Relaxed surfaces of MnGeCo2 (Fm-3m)

Miller indices refer to the conventional cell with roughly a = 5.7 Å. A slab's termination, or an adsorbate's site, needn't be the most stable one. Unless it was free, the lattice is the bulk crystal's, which may come from another functional.

A (331) slab (32 Co, 16 Ge and 16 Mn atoms, net moment 92.8 μB), relaxed in r2SCAN:
64
Lattice="4.0201 0 0 0 17.5232 0 0 0 24.7144" pbc="T T F"
Mn 0 0.014 7.141
Co 2.01 16.078 7.522
Co 0 7.29 7.603
Ge 2.01 5.909 7.763
Ge 0 14.749 7.793
Co 0 4.671 8.145
Co 2.01 13.441 8.079
Mn 2.01 3.237 8.358
Mn 0 11.991 8.406
Co 0 1.862 8.802
Co 2.01 10.564 8.757
Ge 2.01 0.475 9.07
Ge 0 9.252 9.09
Co 2.01 7.854 9.277
Co 0 16.62 9.423
Mn 0 6.45 9.829
Mn 2.01 15.223 9.769
Co 2.01 5.064 10.093
Co 0 13.842 10.072
Ge 2.01 12.451 10.349
Ge 0 3.704 10.409
Co 2.01 2.31 10.705
Co 0 11.078 10.718
Mn 2.01 9.675 11.023
Mn 0 0.929 11.061
Co 0 8.316 11.39
Co 2.01 17.072 11.378
Ge 2.01 6.916 11.693
Ge 0 15.677 11.712
Co 2.01 14.29 12.032
Co 0 5.528 12.076
Mn 0 12.918 12.345
Mn 2.01 4.144 12.369
Co 2.01 11.534 12.638
Co 0 2.772 12.683
Ge 2.01 1.386 13.002
Ge 0 10.146 13.022
Co 2.01 8.746 13.324
Co 0 17.513 13.336
Mn 0 7.387 13.692
Mn 2.01 16.134 13.653
Co 2.01 5.984 13.997
Co 0 14.752 14.009
Ge 2.01 13.358 14.306
Ge 0 4.611 14.365
Co 2.01 3.22 14.643
Co 0 11.998 14.621
Mn 0 1.839 14.945
Mn 2.01 10.612 14.885
Co 2.01 0.442 15.292
Co 0 9.208 15.438
Ge 2.01 7.81 15.625
Ge 0 16.587 15.645
Co 2.01 15.2 15.912
Co 0 6.498 15.957
Mn 2.01 5.072 16.308
Mn 0 13.825 16.356
Co 0 3.621 16.635
Co 2.01 12.391 16.569
Ge 2.01 2.313 16.922
Ge 0 11.153 16.951
Co 2.01 9.773 17.111
Co 0 0.984 17.193
Mn 2.01 17.048 17.573

A (210) slab (36 Co, 18 Ge and 18 Mn atoms, net moment 106.1 μB), relaxed in r2SCAN:
72
Lattice="5.6853 0 0 0 12.7127 0 0 0 25.7214" pbc="T T F"
Mn 0 0.049 7.103
Ge 2.843 12.695 7.216
Co 1.455 10.799 7.726
Co 4.231 10.799 7.726
Co 1.48 4.742 7.834
Co 4.206 4.742 7.834
Mn 2.843 2.588 8.298
Mn 0 8.823 8.339
Ge 0 2.633 8.398
Ge 2.843 8.881 8.386
Co 1.512 6.884 8.948
Co 4.174 6.884 8.948
Co 1.406 0.679 9.013
Co 4.279 0.679 9.013
Ge 0 11.436 9.632
Mn 2.843 11.442 9.655
Mn 0 5.101 9.766
Ge 2.843 5.059 9.83
Co 1.43 3.176 10.323
Co 4.256 3.176 10.323
Co 1.41 9.515 10.268
Co 4.275 9.515 10.268
Mn 0 1.278 10.945
Ge 2.843 1.257 10.942
Ge 0 7.612 10.921
Mn 2.843 7.624 10.941
Co 1.416 12.07 11.56
Co 4.27 12.07 11.56
Co 1.415 5.739 11.656
Co 4.27 5.739 11.656
Ge 2.843 10.149 12.169
Mn 0 10.153 12.176
Ge 0 3.811 12.253
Mn 2.843 3.815 12.261
Co 1.423 1.907 12.861
Co 4.262 1.907 12.861
Co 1.415 8.263 12.861
Co 4.27 8.263 12.861
Ge 0 0.003 13.468
Mn 0 6.374 13.546
Mn 2.843 12.711 13.46
Ge 2.843 6.377 13.552
Co 1.415 10.788 14.066
Co 4.27 10.788 14.066
Co 1.416 4.456 14.161
Co 4.27 4.456 14.161
Mn 0 2.536 14.776
Ge 2.843 2.556 14.779
Ge 0 8.914 14.8
Mn 2.843 8.903 14.78
Co 1.43 0.638 15.398
Co 4.256 0.638 15.398
Co 1.41 7.011 15.453
Co 4.275 7.011 15.453
Ge 2.843 11.468 15.891
Mn 0 11.425 15.956
Ge 0 5.09 16.089
Mn 2.843 5.084 16.067
Co 1.406 3.135 16.708
Co 4.279 3.135 16.708
Co 1.512 9.643 16.774
Co 4.174 9.643 16.774
Ge 0 1.18 17.323
Ge 2.843 7.646 17.335
Mn 2.843 1.226 17.423
Mn 0 7.703 17.383
Co 1.48 11.784 17.888
Co 4.206 11.784 17.888
Co 1.455 5.727 17.995
Co 4.231 5.727 17.995
Ge 2.843 3.831 18.506
Mn 0 3.765 18.619
